Relaxed structures from a DFT study of interstitial Cu in HfZrO4 (P21)

They can include metastable forms and reference structures, such as a clean host or a free molecule. Learned potentials proposed many of the starting structures, and made any amorphous part.

A periodic cell (CuHf32O128Zr32, charge -1), relaxed in r2SCAN:
193
Lattice="10.1016 -10.1551 -0.0009 -10.1016 -10.1551 0.0009 -10.097 0 -10.5312" pbc="T T T"
Hf -13.977 -15.206 -10.351
Hf -19.052 -10.168 -10.353
Hf -13.928 -10.193 -10.388
Hf -8.922 -10.125 -10.355
Hf -3.878 -10.127 -10.37
Hf -8.921 -5.056 -10.356
Hf -8.91 -15.218 -10.33
Hf -13.963 -5.049 -10.346
O -7.929 -1.838 -9.866
O -7.853 -17.06 -9.775
O -12.937 -11.97 -9.822
O -7.889 -11.905 -9.834
O -2.846 -11.933 -9.843
O -7.897 -6.853 -9.823
O -2.841 -6.854 -9.828
O -12.941 -6.835 -9.816
O -15.207 -8.893 -9.45
O -10.284 -13.953 -9.335
O -5.221 -13.899 -9.317
O -10.292 -8.859 -9.322
O -5.245 -8.852 -9.337
O -0.254 -8.866 -9.303
O -10.297 -3.8 -9.34
O -5.25 -3.782 -9.323
O -10.254 -16.487 -9.11
O -5.241 -16.438 -9.115
O -15.337 -11.397 -9.136
O -10.273 -11.407 -9.121
O -5.229 -11.378 -9.135
O -0.217 -11.427 -9.145
O -10.28 -6.327 -9.115
O -5.233 -6.316 -9.128
O -7.887 -14.406 -8.662
O -8.113 -19.798 -8.564
O -13.005 -14.515 -8.599
O -2.884 -14.486 -8.605
O -12.954 -9.457 -8.602
O -2.916 -9.459 -8.594
O -7.941 -9.414 -8.608
O -7.948 -4.357 -8.599
Cu -6.582 -17.612 -8.222
Zr -8.904 -12.654 -8.053
Zr -3.849 -12.626 -8.083
Zr -13.971 -7.629 -8.055
Zr -8.92 -7.586 -8.058
Zr -3.879 -7.587 -8.063
Zr -8.909 -2.497 -8.065
Zr -9.005 -17.839 -7.992
Zr -13.982 -12.65 -8.049
Zr -11.302 -15.231 -7.724
Zr -1.196 -10.154 -7.731
Zr -11.274 -10.142 -7.71
Zr -6.229 -10.099 -7.739
Zr -16.334 -10.049 -7.73
Zr -11.288 -5.055 -7.727
Zr -6.237 -5.045 -7.729
Zr -6.235 -15.013 -7.635
O -12.247 -11.983 -7.186
O -2.144 -11.987 -7.184
O -7.18 -11.921 -7.194
O -12.269 -6.898 -7.17
O -7.207 -6.889 -7.186
O -2.194 -6.923 -7.184
O -7.224 -1.826 -7.173
O -7.615 -16.459 -6.862
O -9.906 -13.986 -6.718
O -9.898 -8.867 -6.658
O -4.874 -8.835 -6.666
O -9.917 -3.794 -6.672
O -4.874 -3.782 -6.664
O -4.815 -13.867 -6.622
O -14.787 -8.919 -6.557
O 0.16 -8.904 -6.611
O -4.907 -16.429 -6.477
O -14.96 -11.405 -6.465
O 0.187 -11.419 -6.452
O -4.824 -11.347 -6.479
O -9.91 -6.331 -6.455
O -4.863 -6.309 -6.459
O -9.878 -11.425 -6.45
O 0.047 -6.363 -6.41
O -2.189 -14.492 -5.951
O -7.248 -9.389 -5.957
O -2.21 -9.412 -5.97
O -7.249 -4.328 -5.955
O -2.213 -4.324 -5.97
O -7.242 -14.234 -5.924
O -12.234 -9.44 -5.923
O 2.86 -9.446 -5.906
Hf -6.235 -17.809 -5.531
Hf -6.228 -2.505 -5.453
Hf -11.251 -12.713 -5.435
Hf -1.171 -12.693 -5.425
Hf -6.184 -12.568 -5.401
Hf -11.28 -7.608 -5.43
Hf -6.226 -7.585 -5.43
Hf -1.212 -7.622 -5.389
Hf -8.8 -15.343 -5.202
Hf -3.882 -15.209 -5.08
Hf 1.165 -10.168 -5.064
Hf -13.961 -10.146 -5.073
Hf -8.929 -10.125 -5.086
Hf -3.868 -10.116 -5.087
Hf -8.927 -5.061 -5.095
Hf -3.889 -5.041 -5.097
O -2.851 -17.014 -4.566
O 2.195 -11.962 -4.552
O -2.841 -11.933 -4.559
O -7.91 -6.86 -4.56
O -2.868 -6.844 -4.56
O -2.831 -1.816 -4.56
O -7.858 -11.856 -4.525
O 2.228 -6.953 -4.498
O -0.19 -13.951 -4.059
O -5.232 -13.907 -4.053
O -5.244 -8.856 -4.08
O -5.251 -3.778 -4.061
O -0.151 -3.824 -4.114
O -10.294 -8.863 -4.044
O -0.204 -8.887 -4.038
O 4.836 -8.846 -4.047
O -5.213 -16.453 -3.856
O -0.187 -16.484 -3.854
O -10.276 -11.42 -3.86
O 4.879 -11.399 -3.861
O -5.242 -6.318 -3.86
O -5.196 -11.379 -3.85
O -0.182 -11.422 -3.847
O -0.154 -6.356 -3.843
O -7.928 -14.554 -3.376
O -2.891 -19.583 -3.329
O -2.881 -14.505 -3.336
O 2.156 -14.522 -3.335
O 2.128 -9.485 -3.3
O -7.946 -9.401 -3.331
O -2.871 -9.412 -3.349
O -2.887 -4.361 -3.342
Zr -3.883 -17.738 -2.804
Zr -8.913 -12.713 -2.833
Zr -3.855 -12.671 -2.786
Zr 1.193 -12.677 -2.785
Zr -8.934 -7.585 -2.794
Zr -3.862 -7.582 -2.804
Zr 1.193 -7.604 -2.771
Zr -3.863 -2.518 -2.799
Zr -6.226 -15.205 -2.469
Zr -1.18 -15.212 -2.456
Zr -6.258 -10.153 -2.485
Zr -11.28 -10.14 -2.461
Zr -1.169 -10.127 -2.458
Zr 3.873 -10.123 -2.468
Zr -1.158 -5.068 -2.5
Zr -6.229 -5.038 -2.467
O -2.15 -17.048 -1.922
O -7.203 -11.997 -1.934
O -2.156 -11.961 -1.903
O 2.904 -11.985 -1.923
O -7.21 -6.891 -1.923
O -2.145 -6.902 -1.927
O 2.902 -6.888 -1.905
O -2.164 -1.813 -1.92
O -4.883 -8.886 -1.472
O 0.192 -13.955 -1.392
O -4.858 -13.946 -1.39
O -9.921 -8.871 -1.386
O 0.182 -8.873 -1.379
O 5.236 -8.862 -1.397
O -4.867 -3.79 -1.393
O 0.181 -3.803 -1.423
O -4.845 -16.481 -1.193
O 0.214 -16.487 -1.179
O -9.912 -11.426 -1.213
O -4.855 -11.415 -1.21
O 0.203 -11.409 -1.191
O 5.243 -11.403 -1.198
O -4.828 -6.332 -1.212
O 0.197 -6.331 -1.182
O -2.195 -14.48 -0.694
O 2.855 -14.484 -0.701
O -7.252 -9.424 -0.685
O -2.194 -9.384 -0.706
O 2.851 -9.387 -0.696
O 7.902 -9.396 -0.696
O -2.204 -4.329 -0.708
O 2.852 -4.327 -0.701
Hf -6.191 -7.645 -0.271
Hf -1.179 -17.75 -0.167
Hf -6.226 -12.676 -0.162
Hf -1.153 -12.688 -0.159
Hf 3.872 -12.667 -0.163
Hf -1.175 -7.587 -0.155
Hf 3.877 -7.586 -0.168
Hf -1.173 -2.537 -0.178

A periodic cell (CuHf32O128Zr32, charge -3), relaxed in r2SCAN:
193
Lattice="10.1016 -10.1551 -0.0009 -10.1016 -10.1551 0.0009 -10.097 0 -10.5312" pbc="T T T"
Hf -8.926 -15.218 -10.355
Hf -19.072 -10.204 -10.352
Hf -13.921 -10.198 -10.386
Hf -8.922 -10.128 -10.355
Hf -3.867 -10.138 -10.361
Hf -8.924 -5.064 -10.354
Hf -13.97 -15.218 -10.349
Hf -13.983 -5.086 -10.342
O -8.035 -17.004 -9.969
O -2.862 -11.953 -9.856
O -7.954 -1.896 -9.892
O -12.941 -11.995 -9.827
O -7.882 -11.905 -9.839
O -7.898 -6.864 -9.826
O -2.866 -6.884 -9.843
O -12.952 -6.84 -9.81
O -15.179 -8.917 -9.438
O -10.301 -13.944 -9.327
O -5.211 -13.912 -9.328
O -10.289 -8.864 -9.321
O -5.244 -8.865 -9.332
O -0.255 -8.888 -9.339
O -10.298 -3.817 -9.347
O -5.253 -3.799 -9.325
O -10.335 -16.477 -9.168
O -5.339 -16.456 -9.168
O -0.26 -11.458 -9.166
O -15.347 -11.418 -9.15
O -10.263 -11.41 -9.123
O -5.229 -11.389 -9.126
O -10.281 -6.337 -9.12
O -5.238 -6.33 -9.127
O -7.88 -14.411 -8.676
O -13.015 -14.537 -8.594
O -2.88 -14.49 -8.601
O -12.938 -9.505 -8.599
O -2.905 -9.468 -8.593
O -7.936 -9.418 -8.609
O -7.953 -4.379 -8.595
O -8.201 -19.963 -8.512
Zr -8.939 -17.844 -8.085
Cu -6.5 -17.73 -8.075
Zr -8.892 -12.673 -8.059
Zr -3.845 -12.64 -8.078
Zr -8.919 -7.591 -8.058
Zr -3.871 -7.6 -8.067
Zr -8.915 -2.493 -8.077
Zr -13.983 -12.659 -8.049
Zr -14.011 -7.664 -8.036
Zr -16.354 -10.055 -7.756
Zr -11.287 -15.241 -7.736
Zr -6.222 -15.074 -7.651
Zr -11.268 -10.155 -7.702
Zr -6.226 -10.104 -7.735
Zr -1.15 -10.133 -7.732
Zr -11.301 -5.079 -7.717
Zr -6.237 -5.054 -7.73
O -12.239 -12.005 -7.19
O -2.144 -11.973 -7.187
O -7.188 -11.906 -7.189
O -7.197 -6.908 -7.193
O -2.198 -6.928 -7.184
O -7.21 -1.89 -7.184
O -12.252 -6.888 -7.14
O -7.587 -16.492 -6.897
O -9.904 -13.984 -6.724
O -9.882 -8.875 -6.659
O -4.869 -8.844 -6.662
O -9.914 -3.799 -6.677
O -4.867 -3.803 -6.668
O -4.822 -13.865 -6.626
O 0.192 -8.896 -6.6
O -14.949 -11.435 -6.469
O 0.194 -11.423 -6.46
O -4.825 -11.35 -6.474
O -14.717 -8.959 -6.492
O -9.886 -6.339 -6.465
O -4.86 -6.323 -6.461
O -4.816 -16.399 -6.429
O -9.87 -11.435 -6.446
O 0.048 -6.342 -6.42
O -2.201 -9.413 -5.971
O -7.236 -4.358 -5.951
O -2.208 -4.336 -5.967
O -2.188 -14.473 -5.944
O -7.254 -14.24 -5.938
O -12.198 -9.47 -5.903
O 2.893 -9.471 -5.9
O -7.243 -9.394 -5.948
Hf -6.167 -17.821 -5.522
Hf -6.221 -2.52 -5.46
Hf -11.242 -12.729 -5.442
Hf -1.17 -12.684 -5.437
Hf -6.189 -12.582 -5.414
Hf -11.284 -7.611 -5.439
Hf -6.224 -7.59 -5.429
Hf -1.191 -7.621 -5.41
Hf -8.785 -15.368 -5.217
Hf -3.875 -15.192 -5.069
Hf -13.947 -10.173 -5.058
Hf 1.18 -10.154 -5.083
Hf -8.927 -10.132 -5.082
Hf -3.862 -10.116 -5.087
Hf -8.929 -5.063 -5.102
Hf -3.879 -5.062 -5.1
O 2.197 -11.972 -4.565
O -2.842 -11.933 -4.56
O -7.909 -6.866 -4.569
O -2.859 -6.862 -4.554
O -2.825 -1.849 -4.557
O -2.832 -17.01 -4.538
O -7.862 -11.87 -4.526
O 2.241 -6.965 -4.511
O -0.191 -13.947 -4.069
O -5.242 -8.86 -4.073
O -5.245 -3.797 -4.066
O -0.145 -3.837 -4.117
O -5.242 -13.906 -4.048
O -10.283 -8.869 -4.04
O -0.202 -8.888 -4.036
O 4.852 -8.867 -4.011
O -0.187 -16.483 -3.878
O -10.275 -11.43 -3.861
O -0.179 -11.42 -3.854
O 4.882 -11.419 -3.857
O -5.238 -6.331 -3.866
O -5.199 -16.458 -3.84
O -5.203 -11.376 -3.849
O -0.145 -6.365 -3.845
O -7.926 -14.567 -3.374
O -2.876 -19.591 -3.324
O -2.884 -14.486 -3.318
O 2.152 -14.528 -3.341
O 2.132 -9.492 -3.301
O -7.942 -9.414 -3.321
O -2.877 -9.427 -3.338
O -2.886 -4.381 -3.339
Zr -3.875 -17.746 -2.796
Zr -8.909 -12.726 -2.839
Zr -3.86 -12.663 -2.784
Zr 1.198 -12.677 -2.797
Zr -8.933 -7.58 -2.794
Zr -3.884 -7.593 -2.781
Zr 1.201 -7.612 -2.78
Zr -3.864 -2.54 -2.797
Zr -6.223 -15.214 -2.469
Zr -1.178 -15.213 -2.473
Zr -11.271 -10.144 -2.46
Zr -6.252 -10.146 -2.464
Zr -1.163 -10.126 -2.461
Zr 3.881 -10.13 -2.464
Zr -6.234 -5.065 -2.46
Zr -1.159 -5.086 -2.5
O -2.164 -17.046 -1.916
O -7.201 -12.008 -1.938
O -2.159 -11.954 -1.903
O 2.904 -11.982 -1.928
O -7.204 -6.91 -1.945
O -2.148 -6.915 -1.924
O 2.905 -6.9 -1.905
O -2.167 -1.825 -1.925
O -4.86 -13.952 -1.389
O 0.172 -13.938 -1.412
O -9.919 -8.872 -1.391
O -4.892 -8.895 -1.45
O 0.187 -8.874 -1.377
O 5.242 -8.871 -1.382
O -4.873 -3.801 -1.401
O 0.176 -3.816 -1.428
O -4.851 -16.487 -1.188
O 0.176 -16.465 -1.245
O -9.918 -11.444 -1.222
O -4.853 -11.425 -1.211
O 0.205 -11.407 -1.194
O 5.243 -11.411 -1.195
O -4.844 -6.344 -1.21
O 0.195 -6.34 -1.181
O -2.194 -14.486 -0.691
O 2.844 -14.469 -0.725
O -2.186 -9.388 -0.703
O 2.853 -9.392 -0.697
O 7.903 -9.409 -0.702
O -2.215 -4.35 -0.711
O 2.854 -4.346 -0.702
O -7.261 -9.46 -0.639
Hf -1.168 -17.739 -0.173
Hf -6.225 -12.689 -0.165
Hf -1.152 -12.692 -0.161
Hf 3.875 -12.683 -0.165
Hf -6.266 -7.646 -0.171
Hf 3.881 -7.595 -0.163
Hf -1.187 -2.559 -0.179
Hf -1.185 -7.59 -0.146

A periodic cell (CuHf32O128Zr32, charge -2, atomic moments summing to 0.8 μB), relaxed in r2SCAN:
193
Lattice="10.1016 -10.1551 -0.0009 -10.1016 -10.1551 0.0009 -10.097 0 -10.5312" pbc="T T T"
Hf -13.976 -15.21 -10.352
Hf -19.053 -10.176 -10.352
Hf -13.931 -10.195 -10.393
Hf -8.928 -10.12 -10.354
Hf -3.876 -10.127 -10.368
Hf -8.925 -5.057 -10.355
Hf -8.91 -15.223 -10.341
Hf -13.974 -5.055 -10.346
O -7.91 -17.02 -9.853
O -2.854 -11.939 -9.852
O -7.944 -1.867 -9.88
O -12.944 -11.981 -9.827
O -7.888 -11.895 -9.839
O -7.899 -6.854 -9.825
O -2.854 -6.867 -9.837
O -12.949 -6.829 -9.817
O -15.215 -8.904 -9.458
O -10.287 -13.943 -9.336
O -5.216 -13.894 -9.325
O -10.3 -8.856 -9.321
O -5.248 -8.853 -9.337
O -0.258 -8.882 -9.323
O -10.3 -3.804 -9.348
O -5.255 -3.791 -9.327
O -10.294 -16.471 -9.153
O -5.298 -16.433 -9.163
O -0.236 -11.437 -9.154
O -15.344 -11.412 -9.144
O -10.273 -11.404 -9.124
O -5.232 -11.375 -9.133
O -10.284 -6.33 -9.119
O -5.237 -6.321 -9.129
O -7.884 -14.395 -8.672
O -8.124 -19.855 -8.554
O -13.012 -14.524 -8.6
O -2.887 -14.481 -8.606
O -12.961 -9.486 -8.602
O -2.917 -9.462 -8.595
O -7.943 -9.408 -8.612
O -7.952 -4.368 -8.598
Cu -6.548 -17.684 -8.109
Zr -13.984 -12.657 -8.052
Zr -8.903 -12.654 -8.055
Zr -3.85 -12.623 -8.084
Zr -14.01 -7.646 -8.059
Zr -8.924 -7.584 -8.058
Zr -3.876 -7.591 -8.066
Zr -8.918 -2.497 -8.073
Zr -9.001 -17.83 -8.024
Zr -11.298 -15.231 -7.734
Zr -16.332 -10.068 -7.726
Zr -11.28 -10.145 -7.707
Zr -6.232 -10.094 -7.741
Zr -1.179 -10.139 -7.729
Zr -11.305 -5.071 -7.722
Zr -6.24 -5.05 -7.732
Zr -6.233 -15.034 -7.65
O -12.246 -11.993 -7.19
O -2.147 -11.975 -7.187
O -7.187 -11.902 -7.195
O -7.205 -6.896 -7.192
O -2.196 -6.92 -7.188
O -7.221 -1.86 -7.176
O -12.271 -6.884 -7.147
O -7.597 -16.458 -6.869
O -9.91 -13.98 -6.724
O -9.894 -8.87 -6.661
O -4.878 -8.834 -6.669
O -9.922 -3.8 -6.678
O -4.875 -3.792 -6.668
O -4.825 -13.862 -6.63
O 0.18 -8.914 -6.59
O -4.883 -16.412 -6.454
O -14.956 -11.424 -6.466
O 0.19 -11.424 -6.457
O -4.827 -11.343 -6.48
O -14.759 -8.94 -6.517
O -9.902 -6.337 -6.461
O -4.863 -6.313 -6.462
O -9.877 -11.429 -6.447
O 0.045 -6.347 -6.415
O -7.251 -9.385 -5.957
O -2.214 -9.404 -5.973
O -7.246 -4.344 -5.954
O -2.216 -4.323 -5.972
O -2.196 -14.478 -5.949
O -7.256 -14.219 -5.938
O -12.216 -9.456 -5.913
O 2.88 -9.472 -5.889
Hf -6.207 -17.821 -5.515
Hf -6.231 -2.515 -5.455
Hf -11.25 -12.718 -5.438
Hf -1.174 -12.688 -5.435
Hf -6.189 -12.567 -5.41
Hf -11.29 -7.607 -5.438
Hf -6.228 -7.584 -5.434
Hf -1.201 -7.621 -5.4
Hf -8.787 -15.353 -5.212
Hf -3.885 -15.202 -5.079
Hf -13.957 -10.154 -5.062
Hf 1.167 -10.163 -5.067
Hf -8.933 -10.122 -5.087
Hf -3.869 -10.113 -5.089
Hf -8.935 -5.06 -5.102
Hf -3.888 -5.046 -5.101
O 2.19 -11.974 -4.557
O -2.843 -11.929 -4.562
O -7.913 -6.858 -4.567
O -2.863 -6.846 -4.562
O -2.831 -1.83 -4.56
O -2.848 -17.01 -4.548
O -7.858 -11.849 -4.523
O 2.233 -6.962 -4.501
O -5.24 -13.904 -4.056
O -0.193 -13.946 -4.066
O -5.245 -8.854 -4.086
O -5.25 -3.784 -4.063
O -0.153 -3.821 -4.114
O -10.291 -8.861 -4.041
O -0.209 -8.884 -4.03
O 4.839 -8.85 -4.017
O -0.192 -16.479 -3.867
O -10.277 -11.418 -3.863
O -5.2 -11.373 -3.851
O -0.186 -11.419 -3.85
O 4.88 -11.403 -3.86
O -5.244 -6.321 -3.868
O -5.205 -16.453 -3.842
O -0.147 -6.357 -3.841
O -7.924 -14.554 -3.378
O -2.886 -19.582 -3.326
O -2.884 -14.494 -3.33
O 2.149 -14.526 -3.339
O 2.123 -9.493 -3.293
O -7.945 -9.395 -3.333
O -2.876 -9.414 -3.348
O -2.889 -4.367 -3.342
Zr -3.878 -17.738 -2.793
Zr -8.915 -12.713 -2.84
Zr -3.859 -12.665 -2.789
Zr 1.191 -12.676 -2.792
Zr -8.937 -7.578 -2.799
Zr -3.874 -7.584 -2.8
Zr 1.194 -7.608 -2.77
Zr -3.862 -2.523 -2.798
Zr -6.225 -15.205 -2.467
Zr -1.181 -15.208 -2.465
Zr -11.276 -10.136 -2.458
Zr -6.263 -10.144 -2.481
Zr -1.171 -10.123 -2.46
Zr 3.874 -10.124 -2.462
Zr -1.159 -5.072 -2.502
Zr -6.234 -5.042 -2.47
O -2.154 -17.041 -1.918
O -7.204 -11.998 -1.938
O -2.163 -11.952 -1.903
O 2.901 -11.983 -1.928
O -7.205 -6.895 -1.936
O -2.147 -6.905 -1.932
O 2.901 -6.89 -1.905
O -2.168 -1.81 -1.923
O -4.897 -8.88 -1.475
O -4.859 -13.945 -1.392
O 0.178 -13.943 -1.404
O -9.923 -8.865 -1.391
O 0.179 -8.871 -1.375
O 5.238 -8.863 -1.386
O -4.871 -3.791 -1.4
O 0.181 -3.804 -1.428
O -4.848 -16.482 -1.189
O 0.204 -16.476 -1.214
O -9.916 -11.427 -1.219
O -4.86 -11.416 -1.213
O 0.202 -11.405 -1.194
O 5.24 -11.402 -1.196
O -4.833 -6.332 -1.22
O 0.194 -6.329 -1.182
O -2.197 -14.48 -0.694
O 2.85 -14.472 -0.717
O -7.259 -9.427 -0.676
O -2.201 -9.377 -0.707
O 2.847 -9.383 -0.696
O 7.9 -9.396 -0.7
O -2.208 -4.331 -0.713
O 2.851 -4.336 -0.702
Hf -1.171 -17.742 -0.17
Hf -6.23 -12.681 -0.166
Hf -1.154 -12.688 -0.162
Hf 3.869 -12.668 -0.166
Hf -6.217 -7.625 -0.235
Hf -1.186 -7.582 -0.154
Hf 3.875 -7.586 -0.166
Hf -1.178 -2.541 -0.181

A periodic cell (CuHf32O128Zr32, atomic moments summing to 0.8 μB), relaxed in r2SCAN:
193
Lattice="10.1016 -10.1551 -0.0009 -10.1016 -10.1551 0.0009 -10.097 0 -10.5312" pbc="T T T"
Hf -9.124 -15.188 -10.382
Hf -13.977 -10.151 -10.361
Hf -8.924 -10.132 -10.35
Hf -13.96 -5.087 -10.368
Hf -13.995 -15.221 -10.35
Hf -19.038 -10.144 -10.348
Hf -3.87 -10.126 -10.345
Hf -8.933 -5.061 -10.348
Cu -6.578 -15.394 -10.163
O -7.929 -17.05 -9.855
O -12.97 -11.945 -9.815
O -7.875 -11.886 -9.782
O -2.846 -11.936 -9.821
O -12.925 -6.866 -9.818
O -7.901 -6.856 -9.82
O -2.865 -6.878 -9.832
O -7.906 -1.787 -9.822
O -10.345 -13.922 -9.31
O -5.28 -13.919 -9.297
O -15.332 -8.873 -9.333
O -10.293 -8.867 -9.323
O -5.244 -8.86 -9.32
O -0.198 -8.864 -9.324
O -10.305 -3.787 -9.323
O -5.256 -3.789 -9.317
O -10.323 -16.472 -9.14
O -5.202 -16.474 -9.078
O -15.34 -11.41 -9.117
O -10.281 -11.407 -9.115
O -5.22 -11.387 -9.124
O -0.18 -11.407 -9.117
O -10.283 -6.327 -9.12
O -5.24 -6.328 -9.117
O -7.939 -19.582 -8.606
O -7.958 -14.556 -8.624
O -13.014 -14.524 -8.59
O -2.904 -14.505 -8.608
O -12.99 -9.444 -8.603
O -7.943 -9.417 -8.595
O -2.886 -9.431 -8.6
O -7.95 -4.356 -8.596
Zr -8.911 -17.736 -8.077
Zr -8.909 -12.669 -8.055
Zr -3.858 -12.665 -8.058
Zr -13.953 -7.614 -8.052
Zr -8.919 -7.586 -8.053
Zr -3.873 -7.589 -8.054
Zr -13.981 -12.675 -8.045
Zr -8.917 -2.519 -8.049
Zr -11.312 -15.208 -7.701
Zr -16.338 -10.137 -7.725
Zr -11.28 -10.136 -7.727
Zr -6.24 -10.125 -7.726
Zr -1.175 -10.131 -7.723
Zr -11.289 -5.053 -7.728
Zr -6.24 -5.055 -7.719
Zr -6.222 -15.202 -7.577
O -7.208 -17.044 -7.161
O -12.261 -11.977 -7.179
O -7.201 -11.986 -7.172
O -2.155 -11.976 -7.175
O -12.263 -6.895 -7.175
O -7.206 -6.897 -7.179
O -2.154 -6.9 -7.183
O -7.211 -1.817 -7.173
O -9.919 -13.949 -6.659
O -14.974 -8.87 -6.663
O -9.921 -8.871 -6.661
O -4.869 -8.871 -6.665
O 0.192 -8.869 -6.668
O -9.924 -3.794 -6.662
O -4.874 -3.794 -6.654
O -4.844 -13.935 -6.612
O -9.906 -16.483 -6.467
O -14.956 -11.41 -6.454
O -9.902 -11.414 -6.461
O -4.854 -11.402 -6.461
O -9.912 -6.33 -6.464
O -4.85 -6.33 -6.465
O -4.859 -16.487 -6.425
O 0.194 -11.41 -6.447
O -2.198 -14.487 -5.952
O -12.307 -9.402 -5.96
O -7.249 -9.414 -5.957
O -2.196 -9.402 -5.962
O 2.85 -9.411 -5.953
O -7.254 -4.323 -5.955
O -2.207 -4.321 -5.951
O -7.265 -14.457 -5.93
Hf -6.233 -17.774 -5.412
Hf -11.279 -12.678 -5.427
Hf -6.216 -12.653 -5.406
Hf -1.163 -12.687 -5.414
Hf -11.275 -7.602 -5.431
Hf -6.22 -7.601 -5.427
Hf -1.163 -7.609 -5.435
Hf -6.219 -2.527 -5.412
Hf -8.952 -15.221 -5.077
Hf -3.872 -15.214 -5.07
Hf 1.178 -10.158 -5.077
Hf -13.976 -10.148 -5.086
Hf -8.93 -10.143 -5.094
Hf -3.866 -10.147 -5.092
Hf -8.927 -5.07 -5.088
Hf -3.894 -5.062 -5.078
O -2.85 -11.955 -4.557
O -7.901 -11.938 -4.551
O -7.917 -6.886 -4.577
O -2.836 -6.859 -4.569
O 2.202 -6.853 -4.557
O -2.85 -1.787 -4.551
O -2.843 -17.01 -4.55
O 2.205 -11.956 -4.538
O -0.198 -13.963 -4.06
O -10.304 -8.877 -4.063
O -5.241 -8.883 -4.071
O -0.192 -8.879 -4.062
O 4.867 -8.864 -4.061
O -5.234 -3.783 -4.051
O -0.209 -3.794 -4.058
O -5.263 -13.946 -4.044
O -0.194 -16.498 -3.867
O -10.286 -11.415 -3.859
O -5.231 -11.415 -3.861
O -5.237 -6.34 -3.885
O -0.175 -6.332 -3.867
O -5.237 -16.486 -3.846
O -0.16 -11.432 -3.826
O 4.872 -11.4 -3.85
O -2.894 -19.592 -3.334
O -7.963 -14.523 -3.328
O -2.917 -14.509 -3.328
O 2.153 -14.549 -3.341
O -7.957 -9.454 -3.344
O -2.876 -9.463 -3.347
O 2.17 -9.407 -3.349
O -2.902 -4.372 -3.324
Zr -3.874 -17.747 -2.791
Zr -8.928 -12.681 -2.787
Zr -3.882 -12.669 -2.781
Zr 1.229 -12.725 -2.752
Zr -8.932 -7.617 -2.812
Zr -3.842 -7.612 -2.823
Zr 1.182 -7.593 -2.79
Zr -3.884 -2.532 -2.788
Zr -6.245 -15.211 -2.454
Zr -1.223 -15.229 -2.49
Zr -6.248 -10.158 -2.476
Zr -11.291 -10.147 -2.464
Zr -1.168 -10.146 -2.461
Zr 3.876 -10.094 -2.468
Zr -1.188 -5.071 -2.461
Zr -6.238 -5.137 -2.404
O -7.186 -6.98 -1.97
O -2.169 -17.065 -1.915
O -7.21 -11.999 -1.923
O -2.176 -11.966 -1.91
O 2.894 -11.87 -1.918
O -2.097 -6.937 -1.947
O 2.894 -6.902 -1.918
O -2.16 -1.831 -1.92
O -4.881 -13.951 -1.392
O 0.067 -13.953 -1.415
O -9.928 -8.879 -1.4
O -4.869 -8.925 -1.424
O 0.193 -8.881 -1.398
O 5.24 -8.853 -1.387
O -4.906 -3.787 -1.364
O 0.174 -3.797 -1.394
O -4.673 -6.439 -1.266
O -4.863 -16.481 -1.191
O 0.171 -16.494 -1.216
O -9.91 -11.413 -1.19
O -4.865 -11.428 -1.189
O 0.199 -11.426 -1.171
O 5.266 -11.382 -1.204
O 0.211 -6.331 -1.192
O 2.572 -14.181 -0.804
O -2.233 -14.487 -0.689
O -7.263 -9.445 -0.711
O -2.198 -9.413 -0.691
O 2.855 -9.386 -0.685
O 7.902 -9.412 -0.694
O -2.206 -4.327 -0.701
O 2.841 -4.33 -0.688
Hf -1.196 -17.777 -0.167
Hf -6.235 -12.686 -0.157
Hf -1.212 -12.66 -0.172
Hf 3.879 -12.58 -0.184
Hf -6.196 -7.677 -0.24
Hf -1.166 -7.608 -0.172
Hf 3.872 -7.592 -0.154
Hf -1.179 -2.526 -0.165
